Relaxed surfaces of Ba2TiPbO6 (Fm-3m)

Miller indices refer to the conventional cell with roughly a = 8.2 Å. A slab's termination, or an adsorbate's site, needn't be the most stable one. Unless it was free, the lattice is the bulk crystal's, which may come from another functional.

A (210) slab (12 Ba, 36 O, 6 Pb and 6 Ti atoms), relaxed in r2SCAN+rVV10:
60
Lattice="8.2408 0 0 -4.1204 9.2135 0 0 0 26.9419" pbc="T T F"
O 0.053 1.817 8.037
O 2.7 3.864 8.068
Ba 2.133 6.537 8.122
O 5.938 3.511 8.744
Pb -0.093 3.623 8.803
O 3.937 8.192 8.875
O 0.196 8.324 9.041
Ti 4.142 3.759 9.11
Ba 1.976 0.631 9.408
O 0.236 5.466 9.541
Ba 6.269 0.868 9.743
O 4.027 5.296 10.024
O 3.83 2.458 10.374
Ti 0.012 7.512 10.638
O -1.896 7.352 10.721
Pb 4.172 7.354 10.745
O 1.95 7.229 10.808
O 0.053 2.863 10.85
O 0.029 0.17 11.573
Ba 1.978 4.641 11.745
Ba -1.975 4.685 11.724
O 0.034 9.063 11.684
O 6.256 1.892 12.382
Ti 0.02 1.829 12.479
Pb 4.104 1.849 12.488
O -0.043 6.345 12.488
O 1.944 1.849 12.609
O 4.229 6.538 12.699
O 4.158 3.837 13.323
Ba -2.031 8.311 13.476
Ba 2.031 8.274 13.466
O -0.038 3.534 13.619
O -0.109 0.833 14.243
O 2.177 5.522 14.333
O 4.164 1.026 14.454
Pb 0.017 5.522 14.454
Ti 4.101 5.542 14.462
O -2.136 5.479 14.56
Ba 2.143 2.73 15.197
Ba 6.095 2.686 15.218
O -0.034 7.521 15.258
O 4.091 7.2 15.369
O 2.17 0.142 16.134
O 4.067 4.508 16.092
O 6.017 0.019 16.221
Pb 8.189 0.017 16.197
Ti -0.012 9.073 16.303
O 0.29 4.912 16.568
O 0.094 2.075 16.918
Ba -2.149 6.503 17.199
O 3.885 1.905 17.401
Ba 2.144 6.74 17.534
Ti -0.022 3.612 17.832
O -0.196 8.26 17.901
Pb 4.214 3.747 18.139
O 4.304 8.392 18.067
O 6.423 3.86 18.198
Ba 1.988 0.834 18.82
O 1.421 3.507 18.874
O 4.067 5.554 18.905

A (211) slab (14 Ba, 42 O, 7 Pb and 7 Ti atoms), relaxed in r2SCAN+rVV10:
70
Lattice="5.8271 0 0 0 14.2735 0 0 0 27.4969" pbc="T T F"
O 0.746 3.584 7.616
O 5.081 3.584 7.616
Pb 0 11.967 8.576
Ba 0 1.261 8.723
Ba 0 8.294 8.834
O 2.914 8.638 8.795
O 2.914 1.192 8.861
Ti 0 4.765 8.944
O 1.384 5.902 9.338
O 4.443 5.902 9.338
O 1.482 13.131 9.637
O 4.345 13.131 9.637
Ti 2.914 0.036 10.178
O 0 10.517 10.226
Pb 2.914 7.173 10.274
Ba 2.914 3.483 10.383
O 0 3.654 10.366
Ba 2.914 10.747 10.446
O 1.502 1.2 11.165
O 4.325 1.2 11.165
O 1.344 8.293 11.279
O 4.484 8.293 11.279
O 2.914 5.814 12.035
Ti 0 9.527 12.032
Ba 0 13.099 12.033
Pb 0 2.322 12.129
Ba 0 5.996 12.135
O 2.914 13.192 12.13
O 1.377 10.673 12.717
O 4.45 10.673 12.717
O 1.522 3.597 12.99
O 4.306 3.597 12.99
Ti 2.914 4.758 13.748
Ba 2.914 8.368 13.738
O 0 8.461 13.664
Pb 2.914 11.895 13.748
O 0 1.055 13.833
Ba 2.914 1.148 13.759
O 1.522 5.919 14.507
O 4.306 5.919 14.507
O 1.377 13.116 14.78
O 4.45 13.116 14.78
Ba 0 3.52 15.362
Pb 0 7.194 15.367
O 2.914 10.597 15.367
O 2.914 3.701 15.462
Ba 0 10.691 15.464
Ti 0 14.262 15.465
O 1.344 1.223 16.218
O 4.484 1.223 16.218
O 1.502 8.316 16.331
O 4.325 8.316 16.331
O 0 5.862 17.131
Ba 2.914 6.033 17.113
Ba 2.914 13.042 17.051
Pb 2.914 2.342 17.223
Ti 2.914 9.48 17.319
O 0 13.272 17.271
O 1.482 10.658 17.86
O 4.345 10.658 17.86
O 1.384 3.613 18.159
O 4.443 3.613 18.159
Ti 0 4.75 18.553
O 2.914 8.324 18.635
O 2.914 0.878 18.702
Ba 0 1.222 18.663
Ba 0 8.255 18.774
Pb 0 11.822 18.921
O 0.746 5.932 19.881
O 5.081 5.932 19.881

A (331) slab (24 Ba, 72 O, 12 Pb and 12 Ti atoms), relaxed in r2SCAN+rVV10:
120
Lattice="11.6543 0 0 2.9136 12.7 0 0 0 27.1434" pbc="T T F"
O 11.679 1.118 7.764
Pb 5.829 3.885 7.796
O 5.608 1.598 7.871
O 6.574 8.133 8.215
O 5.242 8.304 8.223
O 10.205 8.345 8.34
O 13.052 8.34 8.438
Ba 2.653 2.248 8.459
Ba 9.118 2.228 8.461
O 8.659 11.078 8.718
O 3.081 10.824 8.92
Ti 5.817 0.156 9.012
Ti 2.963 12.643 9.067
Ba 11.621 10.435 9.19
Ba 5.898 10.689 9.317
O 7.325 4.089 9.377
O 4.355 4.169 9.382
O 1.569 4.251 9.467
O 10.1 4.261 9.459
Pb 8.747 8.615 9.636
Pb 2.897 8.651 9.698
Ba 11.656 6.453 9.768
O 7.355 0.435 9.926
O 1.532 0.396 10.043
O 10.242 0.347 10.073
O 4.431 0.375 10.161
Ba 5.806 6.508 10.329
O 8.628 6.539 10.334
O 2.999 6.544 10.37
Ti 2.879 4.695 10.631
Ti 8.769 4.691 10.611
O 4.477 9.061 10.972
O 7.297 9.156 10.978
O 2.915 2.684 11.196
O 8.811 2.675 11.194
O 10.278 9.139 11.151
Ba 5.822 2.733 11.332
Ba 11.664 2.796 11.295
O 13.12 9.201 11.269
Pb 8.732 0.681 11.708
Pb 2.919 0.687 11.764
O 5.814 11.268 11.989
O 11.615 11.336 12.023
O 1.534 4.931 12.112
O 4.354 4.903 12.134
O 7.302 4.888 12.113
O 10.116 4.96 12.096
Ba 2.857 11.344 12.249
Ba 8.76 11.348 12.22
Ti 11.636 9.303 12.497
Ti 5.789 9.361 12.642
O 5.853 7.496 12.892
O 11.675 7.493 12.935
Ba 8.762 7.285 13.039
Ba 2.887 7.274 13.062
O 1.354 0.918 13.185
O 10.306 0.92 13.175
O 4.448 0.951 13.211
O 7.175 0.963 13.163
Pb 11.65 5.364 13.524
Pb 5.835 5.309 13.593
O 4.398 9.677 13.796
O 10.22 9.697 13.836
O 7.154 9.713 13.87
O 12.961 9.779 13.993
O 11.625 3.202 14.115
Ba 2.919 3.389 14.109
Ba 8.73 3.363 14.074
O 5.836 3.194 14.206
Ti 11.635 1.392 14.607
Ti 5.815 1.396 14.67
Ba 11.625 12.099 14.892
O 1.492 5.751 14.976
O 4.302 5.774 14.974
O 7.39 5.773 14.955
O 10.163 5.792 14.969
O 8.696 12.026 15.023
Ba 5.812 12.161 14.971
O 2.951 12.026 15.116
Pb 2.875 9.996 15.445
Pb 8.776 10.006 15.397
Ba 5.849 7.835 15.846
Ba 11.654 7.91 15.792
O 2.926 7.992 15.827
O 4.394 1.539 15.918
O 7.257 1.486 15.922
O 10.216 1.532 15.887
O 1.406 1.599 15.878
O 8.731 8.029 15.909
Ti 8.728 5.947 16.482
Ti 2.929 5.988 16.494
O 8.768 4.122 16.704
O 2.89 4.163 16.739
O 10.47 10.298 16.781
Ba 11.658 4.055 16.93
O 4.574 10.135 16.878
O 7.482 10.311 17.198
Ba 5.814 4.218 17.281
O 13.333 10.216 17.344
Pb 2.9 2.097 17.59
Pb 8.741 2.08 17.568
O 7.401 6.432 17.617
O 4.284 6.456 17.612
O 10.175 6.489 17.729
O 13.161 6.582 17.733
Ba 5.854 0.22 17.934
Ba 11.632 0.194 17.91
Ti 5.886 10.698 18.01
O 5.754 12.513 18.048
Ti 11.691 10.527 18.081
O 11.642 12.308 18.334
O 1.166 2.396 18.649
O 10.471 2.356 18.626
O 4.6 2.341 18.696
O 7.061 2.349 18.686
Ba 3.338 8.434 18.694
Ba 8.488 8.391 18.698
O 11.329 9.089 19.204
Pb 11.655 6.809 19.311
O 5.757 9.583 19.361

A (331) slab (24 Ba, 72 O, 12 Pb and 12 Ti atoms), relaxed in r2SCAN+rVV10:
120
Lattice="11.6543 0 0 2.9136 12.7 0 0 0 27.1434" pbc="T T F"
O 11.641 1.115 7.767
Pb 5.843 3.902 7.795
O 5.565 1.623 7.88
O 6.745 8.104 8.224
Ba 9.151 2.223 8.443
Ba 2.675 2.275 8.427
O 10.229 8.331 8.391
O 13.115 8.322 8.395
O 5.34 8.335 8.455
O 8.638 11.108 8.669
Ti 5.842 0.168 8.995
O 3.087 10.833 8.95
Ba 11.579 10.378 9.126
Ti 2.993 12.651 9.079
Ba 5.917 10.656 9.306
O 7.336 4.083 9.384
O 4.359 4.179 9.381
O 1.578 4.267 9.459
O 10.11 4.256 9.46
Pb 8.596 8.558 9.529
Pb 2.944 8.65 9.67
O 7.451 0.407 9.819
Ba 11.649 6.488 9.752
O 1.609 0.403 9.98
O 4.544 0.384 10.235
O 10.344 0.398 10.165
Ba 5.819 6.536 10.295
O 8.658 6.523 10.362
O 3.012 6.553 10.382
Ti 2.892 4.712 10.618
Ti 8.77 4.685 10.607
O 4.367 9.118 11.113
O 7.229 9.146 11.103
O 2.903 2.68 11.185
O 8.821 2.661 11.203
Ba 11.677 2.826 11.248
O 10.214 9.176 11.164
O 13.056 9.187 11.197
Ba 5.825 2.743 11.33
Pb 2.94 0.692 11.742
Pb 8.718 0.671 11.669
O 5.795 11.315 12.035
O 1.551 4.925 12.116
O 4.354 4.888 12.142
O 7.325 4.882 12.138
O 10.125 4.915 12.102
O 11.643 11.354 12.06
Ba 2.868 11.276 12.207
Ba 8.748 11.321 12.198
Ti 11.597 9.287 12.419
Ti 5.827 9.33 12.6
O 5.822 7.484 12.936
O 11.654 7.483 12.883
Ba 2.891 7.289 13.046
Ba 8.754 7.293 13.013
O 7.172 0.965 13.119
O 1.34 0.947 13.213
O 4.415 0.989 13.228
O 10.273 0.959 13.255
Pb 11.649 5.375 13.496
Pb 5.835 5.3 13.598
O 4.447 9.709 13.855
O 7.169 9.705 13.878
O 10.267 9.692 13.885
O 13.01 9.744 13.953
Ba 2.935 3.389 14.072
Ba 8.72 3.374 14.06
O 5.853 3.194 14.215
O 11.65 3.186 14.155
Ti 11.617 1.345 14.501
Ti 5.856 1.383 14.666
O 10.159 5.811 14.944
O 8.728 12.023 14.949
Ba 5.851 12.099 14.907
Ba 11.613 12.053 14.876
O 4.291 5.723 14.998
O 1.47 5.773 14.966
O 7.372 5.776 14.98
O 2.939 12.057 15.109
Pb 2.896 9.982 15.389
Pb 8.766 10.012 15.381
Ba 5.83 7.845 15.846
Ba 11.657 7.945 15.762
O 4.459 1.497 15.942
O 7.289 1.466 15.891
O 2.97 7.974 15.86
O 8.701 8.039 15.929
O 10.277 1.54 15.998
O 1.489 1.561 15.976
Ti 2.934 5.977 16.488
Ti 8.711 5.976 16.478
O 8.817 4.138 16.71
O 2.792 4.137 16.751
Ba 11.639 4.158 16.786
O 4.465 10.21 16.949
O 10.326 10.332 16.914
O 7.391 10.39 17.105
O 13.234 10.181 17.208
Ba 5.829 4.189 17.342
Pb 2.879 2.028 17.448
Pb 8.882 2.099 17.553
O 4.272 6.406 17.636
O 7.399 6.429 17.635
O 10.175 6.524 17.703
O 13.15 6.584 17.716
Ba 11.611 0.035 17.82
Ba 5.907 0.302 17.959
Ti 5.849 10.728 18.023
Ti 11.676 10.514 18.093
O 5.644 12.535 18.173
O 11.738 12.286 18.385
O 12.133 2.432 18.615
Ba 8.485 8.455 18.643
O 4.364 2.355 18.72
O 7.249 2.35 18.685
Ba 3.298 8.419 18.656
O 10.724 2.35 18.924
O 11.417 9.072 19.232
Pb 11.647 6.788 19.3
O 5.808 9.545 19.319

A (311) slab (10 Ba, 30 O, 5 Pb and 5 Ti atoms), relaxed in r2SCAN+rVV10 with the first 16 atoms held:
50
Lattice="5.8271 0 0 -2.9136 9.6632 0 0 0 28.1946" pbc="T T F"
Pb 0 3.514 12.219
Ba 0 0 12.841
O 2.914 0.041 12.754
O 1.525 4.893 12.869
O 4.303 4.893 12.869
Ti 2.914 6.149 13.462
Ba 2.914 2.635 14.083
O -1.525 7.406 14.054
O 1.525 7.406 14.054
O 0 2.595 14.17
Pb 0 8.785 14.704
O 2.914 5.312 15.239
Ba 0 5.271 15.325
O 1.389 0.5 15.354
O 4.438 0.5 15.354
Ti 0 1.757 15.946
O -0.741 4.081 7.586
O 0.741 4.081 7.586
Ti 0 5.454 8.707
Ba 0 1.89 9.042
O -1.455 6.529 9.054
O 1.455 6.529 9.054
O 2.914 1.864 9.254
Pb 2.914 7.899 9.746
O 0 4.476 10.244
Ba 2.914 4.356 10.345
O -1.468 9.331 10.315
O 1.468 9.331 10.315
Ti 2.914 0.952 10.748
O 1.502 2.187 11.516
O 4.325 2.187 11.516
O 2.914 6.985 11.666
Ba 0 7.165 11.67
O 1.378 3.002 16.534
O 4.449 3.002 16.534
Ba 2.914 7.893 16.569
O 0 7.955 16.652
Pb 2.914 4.379 17.185
Ba 2.914 0.822 17.695
O 0 0.978 17.823
O -1.394 5.792 17.799
O 1.394 5.792 17.799
Ti 0 7.036 18.615
Ba 0 3.646 18.88
O -1.445 8.254 19.074
O 1.445 8.254 19.074
O 2.914 3.551 19.151
Pb -2.914 9.662 19.785
O 0 6.022 20.11
Ba 2.914 6.087 20.063
